Relaxed structures from a DFT study of an adatom of Sc on free-standing monolayer h-BN

They can include metastable forms and reference structures, such as a clean host or a free molecule. Learned potentials proposed many of the starting structures, and made any amorphous part.

A slab (B81N81Sc, charge +1, net moment 2 μB), relaxed in r2SCAN+rVV10:
163
Lattice="22.4948 0 0 -11.2474 19.4811 0 0 0 16" pbc="T T F"
N 4.999 1.436 6.92
N 7.498 1.436 6.899
N 9.997 1.436 6.891
N 12.496 1.436 6.898
N 14.996 1.436 6.919
B 3.759 2.161 6.946
B 6.253 2.159 6.912
B 8.749 2.158 6.897
B 11.246 2.158 6.896
B 13.741 2.159 6.911
B 16.236 2.161 6.944
N 6.249 3.6 6.921
N 8.748 3.6 6.903
N 11.247 3.6 6.902
N 13.746 3.6 6.919
B 5.005 4.324 6.936
B 7.501 4.323 6.912
B 9.997 4.322 6.903
B 12.494 4.323 6.91
B 14.99 4.324 6.933
N 5 5.764 6.933
N 7.499 5.764 6.914
N 9.997 5.764 6.906
N 12.496 5.764 6.912
N 14.995 5.764 6.93
N 17.494 5.764 6.949
B -1.25 6.491 6.944
B 1.254 6.491 6.947
B 3.753 6.488 6.936
B 6.251 6.487 6.92
B 8.749 6.486 6.908
B 11.246 6.486 6.907
B 13.743 6.487 6.917
B 16.241 6.488 6.933
B 18.741 6.491 6.944
N -3.751 7.928 6.929
N -1.25 7.928 6.929
N 1.25 7.928 6.931
N 3.75 7.928 6.925
N 6.249 7.928 6.916
N 8.748 7.928 6.909
N 11.247 7.928 6.908
N 13.746 7.928 6.913
N 16.245 7.928 6.922
B 7.499 8.649 6.911
B 9.997 8.648 6.909
B 12.496 8.649 6.909
B -2.501 8.652 6.921
B 0.001 8.652 6.922
B 2.502 8.652 6.922
B 5.001 8.65 6.916
B 14.994 8.65 6.913
B 17.493 8.652 6.919
N -5 10.093 6.907
N -2.5 10.093 6.907
N 0 10.093 6.908
N 2.5 10.093 6.91
N 4.999 10.092 6.91
N 7.498 10.092 6.912
N 9.997 10.092 6.913
N 12.496 10.092 6.91
N 14.995 10.092 6.907
B -3.75 10.815 6.901
B -1.25 10.815 6.9
B 1.25 10.815 6.902
B 3.75 10.814 6.905
B 6.249 10.812 6.91
B 8.748 10.81 6.916
B 11.247 10.81 6.915
B 13.746 10.812 6.908
B 16.245 10.814 6.903
N -6.25 12.257 6.897
N -3.75 12.257 6.89
N -1.25 12.257 6.889
N 1.25 12.257 6.892
N 3.75 12.257 6.899
N 6.249 12.257 6.912
N 8.748 12.256 6.926
N 11.247 12.256 6.925
N 13.746 12.257 6.909
B -4.999 12.978 6.889
B -2.5 12.979 6.884
B 0 12.979 6.885
B 2.499 12.978 6.891
B 4.998 12.976 6.904
B 7.498 12.973 6.923
B 9.997 12.971 6.936
B 12.497 12.973 6.921
B 14.996 12.976 6.902
N -7.5 14.421 6.902
N -5 14.422 6.884
N -2.5 14.422 6.877
N 0 14.422 6.878
N 2.5 14.422 6.885
N 5 14.421 6.904
N 7.499 14.421 6.934
N 12.496 14.421 6.932
B -6.248 15.141 6.89
B -3.749 15.143 6.878
B -1.25 15.144 6.875
B 1.249 15.143 6.879
B 3.748 15.141 6.891
B 6.246 15.137 6.919
B 13.748 15.137 6.916
N -8.75 16.585 6.915
N -6.25 16.587 6.888
N -3.75 16.587 6.878
N -1.25 16.587 6.874
N 1.25 16.587 6.878
N 3.75 16.587 6.889
N 6.249 16.585 6.917
B -7.494 17.306 6.898
B -4.997 17.308 6.884
B -2.499 17.309 6.877
B -0.001 17.309 6.877
B 2.497 17.308 6.885
B 4.994 17.305 6.9
B 7.492 17.295 6.936
B 12.503 17.295 6.934
N -9.994 18.748 6.908
N 7.494 18.748 6.911
N -7.498 18.752 6.905
N -4.999 18.752 6.892
N -2.5 18.752 6.882
N 0 18.752 6.882
N 2.499 18.752 6.892
N 4.998 18.752 6.906
B -11.221 19.462 6.946
B -8.734 19.474 6.921
B -6.242 19.474 6.905
B -3.747 19.474 6.89
B -1.25 19.474 6.884
B 1.247 19.474 6.89
B 3.742 19.474 6.905
B 6.234 19.473 6.922
N 2.499 1.435 6.965
N 17.496 1.435 6.964
B -1.25 2.184 6.999
B 1.269 2.167 7.012
B 18.725 2.167 7.009
N -1.25 3.608 6.966
N 1.25 3.598 6.997
N 3.75 3.6 6.957
N 16.245 3.6 6.954
N 18.745 3.598 6.994
B 0.005 4.333 6.971
B 2.508 4.327 6.968
B 17.487 4.327 6.965
B 19.99 4.333 6.969
N -2.501 5.765 6.954
N 0.001 5.765 6.955
N 2.5 5.763 6.952
N 9.997 14.42 6.96
B 8.747 15.132 6.96
B 11.248 15.132 6.958
N 8.749 16.587 6.988
N 11.246 16.586 6.986
B 9.997 17.284 7.031
B 8.721 19.462 6.95
N -0.007 1.427 7.059
N 20.001 1.427 7.056
N 9.998 18.762 7.096
Sc 21.248 0.663 9.126

A slab (B81N81Sc, charge +2, net moment 1 μB), relaxed in HSE06:
163
Lattice="22.4557 0 0 -11.2278 19.4472 0 0 0 16" pbc="T T F"
B 7.489 0.003 6.926
B 9.977 0.003 6.925
N 7.486 1.442 6.929
N 9.98 1.442 6.926
B 6.244 2.165 6.945
B 8.733 2.163 6.924
B 11.222 2.164 6.937
N 6.239 3.602 6.943
N 8.733 3.602 6.926
N 11.227 3.602 6.932
B 7.488 4.323 6.932
B 9.978 4.323 6.926
B 12.469 4.324 6.938
N 4.992 5.762 6.948
N 7.486 5.761 6.936
N 9.98 5.761 6.929
N 12.474 5.762 6.931
N 14.969 5.762 6.939
N 17.464 5.761 6.949
B -3.745 6.486 6.936
B -1.245 6.486 6.946
B 6.24 6.481 6.943
B 8.733 6.479 6.936
B 11.225 6.481 6.93
B 13.718 6.483 6.929
B 16.213 6.486 6.933
N -3.743 7.921 6.915
N -1.247 7.921 6.924
N 1.249 7.922 6.937
N 3.744 7.922 6.947
N 11.227 7.921 6.938
N 13.722 7.922 6.925
N 16.217 7.922 6.916
B -4.992 8.644 6.908
B -2.495 8.644 6.91
B 0.002 8.644 6.923
B 2.497 8.642 6.94
B 12.474 8.638 6.934
B 14.968 8.642 6.917
N -4.991 10.083 6.899
N -2.495 10.083 6.899
N 0.001 10.083 6.915
N 2.497 10.083 6.941
N 12.474 10.082 6.947
N 14.969 10.083 6.916
B -6.238 10.802 6.905
B -3.743 10.804 6.894
B -1.247 10.804 6.902
B 1.248 10.802 6.927
B 13.723 10.797 6.934
N -6.24 12.245 6.906
N -3.743 12.245 6.892
N -1.247 12.245 6.9
N 1.25 12.245 6.931
N 13.721 12.243 6.946
B -7.483 12.96 6.926
B -4.989 12.964 6.898
B -2.495 12.965 6.894
B -0.001 12.964 6.915
N -7.488 14.407 6.937
N -4.992 14.407 6.905
N -2.495 14.406 6.898
N 0.001 14.406 6.921
B -6.233 15.125 6.924
B -3.741 15.126 6.902
B -1.249 15.126 6.909
B 1.243 15.125 6.946
N -6.238 16.568 6.942
N -3.743 16.568 6.911
N -1.247 16.567 6.916
B -4.985 17.289 6.928
B -2.495 17.289 6.912
B -0.005 17.289 6.935
N -4.989 18.729 6.938
N -2.495 18.728 6.918
N -0.001 18.728 6.939
B 5.001 0.005 6.966
B 12.465 0.005 6.964
B 14.95 0.009 7.04
N 2.499 1.442 7.048
N 4.992 1.442 6.97
N 12.473 1.442 6.96
N 14.967 1.442 7.026
B 3.756 2.168 6.997
B 13.71 2.168 6.979
B 16.199 2.174 7.034
B 18.699 2.183 7.048
N -1.245 3.601 7.022
N 1.251 3.601 7.019
N 3.745 3.602 6.981
N 13.72 3.602 6.96
N 16.215 3.602 6.992
N 18.711 3.601 7.006
B -2.495 4.332 6.988
B 0.01 4.332 7.002
B 2.505 4.328 6.985
B 4.997 4.325 6.955
B 14.961 4.328 6.961
B 17.456 4.332 6.98
N -2.495 5.759 6.954
N 0.002 5.761 6.967
N 2.497 5.762 6.962
B 1.253 6.486 6.953
B 3.747 6.483 6.95
N 6.239 7.921 6.953
N 8.733 7.921 6.951
B 4.992 8.638 6.955
B 7.486 8.636 6.963
B 9.98 8.635 6.954
N 4.991 10.082 6.971
N 7.486 10.08 6.991
N 9.98 10.08 6.981
B 3.742 10.797 6.962
B 6.237 10.792 6.996
B 8.733 10.789 7.007
B 11.229 10.792 6.975
N 3.744 12.243 6.979
N 6.239 12.241 7.032
N 11.227 12.241 7.004
B 2.493 12.96 6.957
B 4.986 12.951 7.016
B 12.479 12.951 6.981
N 2.497 14.406 6.968
N 4.992 14.403 7.04
N 12.473 14.404 6.997
B -8.724 15.12 6.97
B 3.734 15.12 7.006
B 11.239 15.1 7.042
N -8.733 16.569 6.998
N 1.248 16.568 6.957
N 3.742 16.568 7.024
N 11.231 16.564 7.046
B -9.953 17.289 7.045
B -7.472 17.29 6.978
B 2.482 17.289 6.992
N -7.484 18.729 6.999
N 2.493 18.729 7
B 2.516 0.01 7.05
B 17.427 0.022 7.147
B 19.957 0.044 7.103
N 0.003 1.44 7.129
N 17.463 1.441 7.094
N 19.962 1.446 7.068
B -1.232 2.183 7.068
B 1.267 2.174 7.063
N 8.733 12.24 7.056
B 7.483 12.941 7.072
B 9.982 12.941 7.054
N 7.487 14.402 7.136
N 9.98 14.402 7.109
B 6.226 15.102 7.085
N 6.232 16.562 7.092
B 4.964 17.287 7.067
B 7.447 17.267 7.115
B 10.018 17.262 7.087
N -9.979 18.729 7.113
N 4.988 18.729 7.105
B 0.039 0.022 7.18
B 8.734 15.08 7.174
N 7.492 18.724 7.247
N 8.736 16.576 7.277
N 9.972 18.719 7.294
Sc 8.735 18.012 9.108

A slab (B81N81Sc, charge +2, net moment 1 μB), relaxed in HSE06:
163
Lattice="22.4557 0 0 -11.2278 19.4472 0 0 0 16" pbc="T T F"
B 0 0 6.934
B 9.983 0.003 7.137
B 12.472 0.003 7.136
B 14.96 0.004 7.149
N 9.981 1.442 7.139
N 12.474 1.442 7.14
B 8.74 2.165 7.144
B 11.227 2.164 7.138
B 13.715 2.165 7.148
N 8.734 3.603 7.142
N 11.227 3.602 7.14
B 7.494 4.327 7.145
B 9.983 4.324 7.138
B 12.472 4.324 7.144
N 7.487 5.763 7.14
N 9.981 5.762 7.138
N 12.474 5.762 7.145
B 3.751 6.489 7.149
B 6.245 6.486 7.14
B 8.736 6.483 7.136
B 11.227 6.482 7.14
N 1.248 7.92 7.145
N 3.744 7.922 7.138
N 6.239 7.923 7.133
N 8.733 7.922 7.135
N 11.227 7.922 7.143
B 0 8.646 7.143
B 2.498 8.646 7.136
B 4.994 8.644 7.131
B 7.488 8.641 7.132
B 9.981 8.639 7.14
B 12.474 8.639 7.148
N -2.496 10.082 7.145
N 0 10.082 7.135
N 2.495 10.082 7.128
N 4.991 10.083 7.127
N 7.486 10.082 7.134
N 9.98 10.081 7.146
B -3.744 10.803 7.148
B -1.249 10.804 7.137
B 1.248 10.804 7.128
B 3.743 10.803 7.124
B 6.238 10.8 7.129
B 8.733 10.795 7.142
N -3.745 12.244 7.146
N -1.249 12.244 7.133
N 1.248 12.244 7.124
N 3.744 12.244 7.122
N 6.239 12.243 7.132
B -2.495 12.964 7.138
B 0 12.965 7.126
B 2.494 12.964 7.121
B 4.989 12.961 7.126
B 7.483 12.954 7.144
N -2.497 14.406 7.138
N 0 14.406 7.126
N 2.496 14.406 7.122
N 4.992 14.406 7.13
B -3.74 15.124 7.147
B -1.247 15.125 7.131
B 1.246 15.125 7.123
B 3.739 15.124 7.126
B 6.233 15.118 7.141
N -3.745 16.568 7.15
N -1.249 16.567 7.133
N 1.248 16.567 7.127
N 3.744 16.568 7.132
B -2.492 17.287 7.141
B 0 17.288 7.13
B 2.491 17.287 7.13
B 4.981 17.286 7.144
N -2.495 18.728 7.144
N 0 18.728 7.133
N 2.494 18.729 7.138
B 2.534 0.012 7.195
B 5.01 0.006 7.181
B 7.495 0.004 7.154
B 17.444 0.006 7.176
B 19.921 0.011 7.188
N 0 1.424 7.224
N 2.5 1.443 7.222
N 4.994 1.443 7.186
N 7.488 1.442 7.155
N 14.967 1.442 7.158
N 17.461 1.443 7.192
N 19.956 1.443 7.229
B 1.277 2.189 7.193
B 3.771 2.177 7.195
B 6.254 2.169 7.165
B 16.201 2.169 7.173
B 18.684 2.177 7.205
B 21.178 2.189 7.196
N -1.25 3.6 7.201
N 1.249 3.6 7.195
N 3.747 3.604 7.184
N 6.241 3.603 7.159
N 13.72 3.603 7.151
N 16.214 3.603 7.174
N 18.708 3.604 7.2
B 0 4.337 7.182
B 2.511 4.336 7.178
B 5.005 4.332 7.163
B 14.961 4.327 7.16
B 17.45 4.332 7.181
B 19.944 4.336 7.191
N -2.498 5.761 7.177
N 0 5.758 7.17
N 2.497 5.761 7.163
N 4.993 5.763 7.151
N 14.968 5.763 7.159
N 17.462 5.763 7.173
B -1.252 6.49 7.165
B 1.251 6.49 7.157
B 13.718 6.483 7.15
B 16.21 6.486 7.162
B 18.704 6.489 7.169
N -3.745 7.922 7.16
N -1.249 7.92 7.154
N 13.721 7.922 7.152
N 16.216 7.923 7.158
B -2.498 8.646 7.152
B 14.967 8.641 7.155
B 17.461 8.644 7.156
N -4.992 10.083 7.154
N 12.475 10.081 7.155
N 14.969 10.082 7.157
B 11.227 10.793 7.155
B 13.722 10.795 7.16
B 16.217 10.8 7.156
N -6.239 12.243 7.16
N 8.733 12.241 7.151
N 11.227 12.24 7.169
N 13.722 12.241 7.17
B 9.979 12.946 7.167
B 12.476 12.946 7.177
B -4.99 12.961 7.153
B 14.972 12.954 7.168
N -7.488 14.403 7.177
N -4.993 14.406 7.156
N 7.487 14.403 7.153
N 9.98 14.4 7.186
N 12.475 14.4 7.196
B -6.234 15.118 7.167
B 8.728 15.104 7.172
B 11.227 15.092 7.201
B 13.727 15.104 7.19
N -8.736 16.565 7.201
N -6.241 16.568 7.173
N 6.24 16.568 7.151
N 8.734 16.565 7.184
N 11.227 16.561 7.226
B 9.97 17.246 7.187
B 12.484 17.246 7.197
B -7.472 17.279 7.185
B -4.982 17.286 7.161
B 7.471 17.278 7.167
N -9.995 18.735 7.226
N -7.486 18.729 7.197
N -4.99 18.729 7.167
N 4.989 18.729 7.157
N 7.485 18.729 7.186
N 9.993 18.734 7.215
Sc 11.22 19.445 9.066

A slab (B81N81Sc, charge +1, net moment 2 μB), relaxed in HSE06:
163
Lattice="22.4557 0 0 -11.2278 19.4472 0 0 0 16" pbc="T T F"
B 5.001 0.005 6.939
B 7.491 0.003 6.904
B 9.982 0.002 6.891
B 12.474 0.002 6.89
B 14.966 0.002 6.902
B 17.456 0.004 6.931
N 0.001 1.445 6.922
N 4.992 1.441 6.947
N 7.487 1.441 6.914
N 9.981 1.441 6.898
N 12.475 1.441 6.895
N 14.97 1.441 6.904
N 17.465 1.441 6.927
B -1.254 2.172 6.92
B 1.255 2.172 6.938
B 6.245 2.165 6.927
B 8.736 2.163 6.906
B 11.228 2.162 6.897
B 13.72 2.163 6.898
B 16.212 2.164 6.909
B 18.704 2.167 6.926
N -1.248 3.601 6.902
N 1.249 3.601 6.916
N 3.744 3.601 6.93
N 6.239 3.602 6.922
N 8.734 3.602 6.909
N 11.228 3.602 6.9
N 13.723 3.602 6.897
N 16.217 3.602 6.9
N 18.712 3.601 6.904
B -2.499 4.326 6.895
B 0 4.327 6.897
B 2.5 4.326 6.915
B 4.995 4.324 6.919
B 7.489 4.323 6.913
B 9.982 4.322 6.904
B 12.475 4.322 6.897
B 14.968 4.323 6.894
B 17.461 4.324 6.895
N -2.496 5.762 6.881
N 0 5.761 6.884
N 2.496 5.761 6.9
N 4.991 5.762 6.908
N 7.486 5.762 6.909
N 9.981 5.762 6.904
N 12.475 5.762 6.897
N 14.97 5.762 6.889
N 17.465 5.762 6.883
B -3.745 6.484 6.876
B -1.248 6.484 6.876
B 1.249 6.484 6.885
B 3.745 6.484 6.899
B 6.24 6.483 6.906
B 8.734 6.482 6.906
B 11.228 6.481 6.901
B 13.722 6.482 6.891
B 16.216 6.483 6.882
N -3.743 7.922 6.868
N -1.248 7.922 6.867
N 1.248 7.922 6.876
N 3.744 7.922 6.89
N 6.239 7.922 6.901
N 8.734 7.922 6.907
N 11.228 7.922 6.903
N 13.723 7.922 6.89
N 16.217 7.922 6.876
B -4.991 8.643 6.868
B -2.496 8.644 6.863
B 0 8.644 6.867
B 2.496 8.643 6.88
B 4.991 8.642 6.894
B 7.486 8.641 6.904
B 9.981 8.639 6.908
B 12.475 8.639 6.899
B 14.97 8.641 6.882
N -4.991 10.083 6.864
N -2.496 10.083 6.858
N 0 10.083 6.862
N 2.496 10.083 6.875
N 4.991 10.083 6.891
N 7.486 10.083 6.907
N 9.981 10.082 6.916
N 12.475 10.082 6.905
N 14.97 10.083 6.881
B -6.237 10.801 6.87
B -3.743 10.803 6.858
B -1.247 10.804 6.857
B 1.248 10.804 6.866
B 3.743 10.803 6.881
B 6.238 10.801 6.899
B 8.733 10.798 6.916
B 11.228 10.797 6.919
B 13.723 10.798 6.894
N -6.239 12.244 6.87
N -3.744 12.245 6.856
N -1.248 12.245 6.856
N 1.248 12.245 6.865
N 3.744 12.245 6.88
N 6.239 12.244 6.902
N 8.734 12.244 6.927
N 11.228 12.243 6.938
N 13.722 12.244 6.9
B -7.483 12.958 6.884
B -4.989 12.963 6.861
B -2.495 12.965 6.855
B 0 12.965 6.86
B 2.495 12.964 6.872
B 4.989 12.963 6.89
B 7.483 12.958 6.917
B 9.98 12.954 6.946
B 12.476 12.953 6.928
N -7.486 14.405 6.883
N -4.992 14.406 6.862
N -2.496 14.406 6.859
N 0 14.406 6.863
N 2.496 14.406 6.874
N 4.991 14.406 6.892
N 7.486 14.404 6.922
B -8.727 15.113 6.904
B -6.233 15.123 6.873
B -3.74 15.126 6.864
B -1.247 15.126 6.864
B 1.247 15.126 6.87
B 3.74 15.125 6.884
B 6.233 15.123 6.906
B 8.726 15.114 6.943
N -8.73 16.565 6.891
N -6.238 16.568 6.888
N -3.743 16.567 6.877
N -1.248 16.567 6.872
N 1.248 16.567 6.877
N 3.743 16.567 6.891
N 6.237 16.567 6.913
N 8.728 16.563 6.936
B -9.957 17.272 6.93
B -7.471 17.288 6.91
B -4.983 17.288 6.891
B -2.492 17.288 6.879
B 0 17.288 6.877
B 2.492 17.288 6.886
B 4.984 17.288 6.905
B 7.472 17.286 6.932
N -4.989 18.728 6.91
N -2.495 18.728 6.89
N 0 18.728 6.885
N 2.495 18.728 6.892
N 4.99 18.728 6.912
B -0.004 0.027 6.964
B 2.516 0.011 7.015
B 19.941 0.011 6.987
N 2.496 1.439 6.981
N 19.961 1.44 6.951
B 3.752 2.167 6.952
N 9.982 14.406 6.978
N 12.475 14.405 6.952
B 11.229 15.102 7.005
B 9.956 17.275 6.976
N -7.485 18.728 6.962
N 7.486 18.727 6.959
N 9.988 18.723 7.045
N 11.232 16.576 7.07
N -9.987 18.719 7.084
Sc 11.264 17.995 9.145

A slab (B81N81Sc, net moment 3 μB), relaxed in HSE06:
163
Lattice="22.4557 0 0 -11.2278 19.4472 0 0 0 16" pbc="T T F"
B 4.993 0.001 6.948
B 7.487 0 6.924
B 9.981 0 6.915
B 12.475 0 6.914
B 14.969 0 6.922
B 17.463 0.001 6.946
N 4.991 1.441 6.945
N 7.486 1.441 6.926
N 9.981 1.441 6.918
N 12.475 1.441 6.917
N 14.97 1.441 6.924
N 17.464 1.441 6.943
B 3.745 2.163 6.947
B 6.239 2.161 6.932
B 8.733 2.161 6.921
B 11.228 2.161 6.918
B 13.722 2.161 6.92
B 16.217 2.161 6.931
B 18.711 2.163 6.946
N -1.249 3.608 6.926
N 1.249 3.608 6.926
N 3.743 3.603 6.929
N 6.238 3.602 6.926
N 8.733 3.602 6.921
N 11.228 3.601 6.919
N 13.723 3.602 6.92
N 16.217 3.602 6.924
N 18.712 3.603 6.928
B -2.497 4.325 6.922
B 0 4.326 6.919
B 2.497 4.325 6.922
B 4.991 4.323 6.923
B 7.486 4.322 6.921
B 9.98 4.322 6.919
B 12.475 4.322 6.919
B 14.97 4.322 6.92
B 17.464 4.323 6.922
N -2.496 5.765 6.91
N 0 5.765 6.907
N 2.496 5.765 6.91
N 4.991 5.763 6.914
N 7.486 5.762 6.917
N 9.98 5.762 6.919
N 12.475 5.762 6.919
N 14.97 5.762 6.917
N 17.465 5.763 6.914
B -3.744 6.484 6.909
B -1.248 6.485 6.905
B 1.248 6.485 6.905
B 3.744 6.484 6.909
B 6.238 6.483 6.914
B 8.733 6.482 6.918
B 11.228 6.482 6.919
B 13.723 6.482 6.918
B 16.217 6.483 6.914
N -3.743 7.924 6.904
N -1.248 7.924 6.899
N 1.248 7.924 6.899
N 3.743 7.924 6.903
N 6.238 7.923 6.91
N 8.733 7.923 6.917
N 11.228 7.923 6.921
N 13.723 7.923 6.917
N 16.218 7.923 6.911
B -4.99 8.643 6.907
B -2.495 8.644 6.9
B 0 8.644 6.897
B 2.495 8.644 6.899
B 4.99 8.643 6.905
B 7.485 8.643 6.913
B 9.98 8.643 6.921
B 12.475 8.643 6.921
B 14.97 8.643 6.915
N -4.99 10.083 6.905
N -2.495 10.084 6.898
N 0 10.084 6.895
N 2.495 10.084 6.897
N 4.99 10.083 6.903
N 7.485 10.083 6.914
N 9.98 10.083 6.925
N 12.475 10.083 6.926
N 14.971 10.083 6.916
B -6.237 10.802 6.911
B -3.742 10.803 6.901
B -1.247 10.804 6.896
B 1.247 10.804 6.895
B 3.742 10.803 6.899
B 6.237 10.802 6.909
B 8.732 10.803 6.922
B 11.228 10.803 6.932
B 13.723 10.803 6.924
N -6.236 12.242 6.913
N -3.742 12.244 6.901
N -1.247 12.244 6.896
N 1.247 12.244 6.895
N 3.741 12.244 6.899
N 6.236 12.242 6.91
N 8.732 12.243 6.929
N 11.228 12.243 6.944
N 13.724 12.243 6.931
B -7.483 12.961 6.924
B -4.989 12.963 6.908
B -2.494 12.964 6.899
B 0 12.965 6.896
B 2.494 12.964 6.897
B 4.988 12.963 6.905
B 7.483 12.961 6.921
B 9.979 12.962 6.947
B 12.476 12.962 6.948
N -7.481 14.401 6.929
N -4.987 14.404 6.91
N -2.494 14.405 6.901
N 0 14.405 6.898
N 2.494 14.405 6.899
N 4.987 14.404 6.907
N 7.481 14.401 6.926
B -6.234 15.123 6.922
B -3.741 15.125 6.908
B -1.247 15.125 6.901
B 1.247 15.125 6.9
B 3.74 15.125 6.905
B 6.234 15.123 6.918
B 8.725 15.12 6.95
N -6.232 16.564 6.929
N -3.74 16.566 6.913
N -1.247 16.566 6.905
N 1.247 16.566 6.904
N 3.74 16.566 6.91
N 6.232 16.564 6.926
B -4.986 17.286 6.924
B -2.493 17.287 6.911
B 0 17.287 6.907
B 2.493 17.287 6.909
B 4.986 17.286 6.921
B 7.477 17.283 6.95
N -4.988 18.727 6.931
N -2.494 18.727 6.916
N 0 18.727 6.911
N 2.494 18.727 6.914
N 4.988 18.727 6.928
B 0 0.023 7.022
B 2.504 0.005 6.997
B 19.951 0.005 6.996
N 2.496 1.443 6.967
N 19.96 1.443 6.966
N 0 1.459 6.958
B -1.249 2.17 6.95
B 1.249 2.17 6.95
N 9.979 14.403 6.967
N 12.477 14.403 6.968
B -8.725 15.12 6.952
B 11.228 15.115 6.997
N -8.717 16.557 6.959
N 8.717 16.557 6.958
N 11.228 16.566 7.029
B -9.961 17.275 7.023
B -7.477 17.283 6.952
B 9.961 17.275 7.023
N -9.98 18.727 7.029
N -7.483 18.726 6.968
N 7.483 18.726 6.966
N 9.98 18.727 7.029
Sc 11.226 18.006 9.105

A slab (B81N81Sc, net moment 1 μB), relaxed in HSE06:
163
Lattice="22.4557 0 0 -11.2278 19.4472 0 0 0 16" pbc="T T F"
N 0.007 1.437 5.951
N 2.503 1.437 5.953
N 4.998 1.437 5.956
N 7.493 1.437 5.958
N 9.988 1.437 5.961
N 12.483 1.437 5.962
N 14.978 1.437 5.962
N 17.473 1.437 5.959
N 19.968 1.437 5.953
B -1.24 2.156 5.951
B 1.255 2.157 5.952
B 3.75 2.157 5.954
B 6.245 2.157 5.957
B 8.74 2.157 5.959
B 11.235 2.157 5.962
B 13.73 2.157 5.963
B 16.225 2.157 5.961
B 18.72 2.157 5.956
N -1.24 3.598 5.951
N 1.255 3.598 5.951
N 3.75 3.598 5.953
N 6.245 3.598 5.956
N 8.74 3.598 5.959
N 11.235 3.598 5.963
N 13.73 3.598 5.964
N 16.225 3.598 5.962
N 18.721 3.598 5.957
B -2.488 4.319 5.954
B 0.008 4.319 5.95
B 2.503 4.318 5.952
B 4.998 4.318 5.955
B 7.493 4.318 5.958
B 9.988 4.318 5.961
B 12.483 4.318 5.964
B 14.978 4.318 5.964
B 17.473 4.318 5.961
N -2.488 5.759 5.956
N 0.008 5.759 5.951
N 2.503 5.759 5.953
N 4.998 5.759 5.955
N 7.493 5.759 5.958
N 9.988 5.759 5.962
N 12.483 5.759 5.965
N 14.978 5.759 5.965
N 17.473 5.759 5.962
B -3.735 6.479 5.96
B -1.24 6.479 5.955
B 1.255 6.479 5.953
B 3.75 6.479 5.954
B 6.245 6.479 5.957
B 8.74 6.479 5.96
B 11.235 6.479 5.963
B 13.73 6.479 5.965
B 16.225 6.479 5.965
N -3.735 7.919 5.962
N -1.24 7.919 5.958
N 1.255 7.919 5.955
N 3.75 7.919 5.955
N 6.245 7.919 5.957
N 8.74 7.919 5.96
N 11.235 7.919 5.964
N 13.73 7.919 5.966
N 16.225 7.919 5.965
B -4.983 8.64 5.964
B -2.488 8.64 5.961
B 0.008 8.64 5.957
B 2.503 8.64 5.956
B 4.998 8.64 5.956
B 7.493 8.64 5.959
B 9.988 8.64 5.962
B 12.483 8.64 5.965
B 14.978 8.64 5.966
N -4.983 10.08 5.965
N -2.488 10.08 5.962
N 0.007 10.08 5.959
N 2.503 10.08 5.957
N 4.998 10.08 5.957
N 7.493 10.08 5.959
N 9.988 10.08 5.962
N 12.483 10.08 5.965
N 14.978 10.08 5.966
B -6.23 10.801 5.965
B -3.735 10.801 5.963
B -1.24 10.8 5.961
B 1.255 10.801 5.958
B 3.75 10.801 5.957
B 6.245 10.8 5.958
B 8.74 10.8 5.96
B 11.235 10.8 5.963
B 13.73 10.801 5.965
N -6.23 12.241 5.965
N -3.735 12.241 5.963
N -1.24 12.241 5.961
N 1.255 12.241 5.959
N 3.75 12.241 5.958
N 6.245 12.241 5.958
N 8.74 12.241 5.96
N 11.235 12.241 5.962
N 13.73 12.241 5.964
B -7.478 12.961 5.964
B -4.983 12.961 5.964
B -2.488 12.961 5.962
B 0.007 12.961 5.96
B 2.503 12.961 5.959
B 4.998 12.961 5.958
B 7.493 12.961 5.959
B 9.988 12.961 5.961
B 12.483 12.961 5.963
N -7.478 14.402 5.962
N -4.983 14.402 5.963
N -2.488 14.402 5.962
N 0.007 14.402 5.961
N 2.503 14.402 5.959
N 4.998 14.402 5.959
N 7.493 14.402 5.959
N 9.988 14.402 5.96
N 12.483 14.402 5.961
B -8.725 15.122 5.961
B -6.23 15.122 5.962
B -3.735 15.122 5.962
B -1.24 15.122 5.961
B 1.255 15.122 5.96
B 3.75 15.122 5.959
B 6.245 15.122 5.959
B 8.74 15.122 5.959
B 11.235 15.122 5.96
N -8.725 16.563 5.959
N -6.23 16.563 5.96
N -3.735 16.563 5.961
N -1.24 16.563 5.961
N 1.255 16.563 5.961
N 3.75 16.563 5.96
N 6.245 16.563 5.959
N 8.74 16.563 5.958
N 11.235 16.563 5.958
B -9.973 17.283 5.957
B -7.478 17.283 5.958
B -4.983 17.283 5.96
B -2.488 17.283 5.961
B 0.007 17.283 5.961
B 2.503 17.283 5.961
B 4.998 17.283 5.959
B 7.493 17.283 5.958
B 9.988 17.283 5.957
N -9.973 18.723 5.955
N -7.478 18.723 5.957
N -4.983 18.723 5.958
N -2.488 18.723 5.96
N 0.007 18.723 5.961
N 2.503 18.723 5.961
N 4.998 18.723 5.96
N 7.493 18.723 5.957
N 9.988 18.723 5.955
B -11.22 19.443 5.954
B -8.725 19.444 5.955
B -6.23 19.444 5.957
B -3.735 19.444 5.959
B -1.24 19.444 5.961
B 1.255 19.444 5.962
B 3.75 19.444 5.961
B 6.245 19.444 5.959
B 8.74 19.443 5.955
Sc -1.095 3.445 10.05
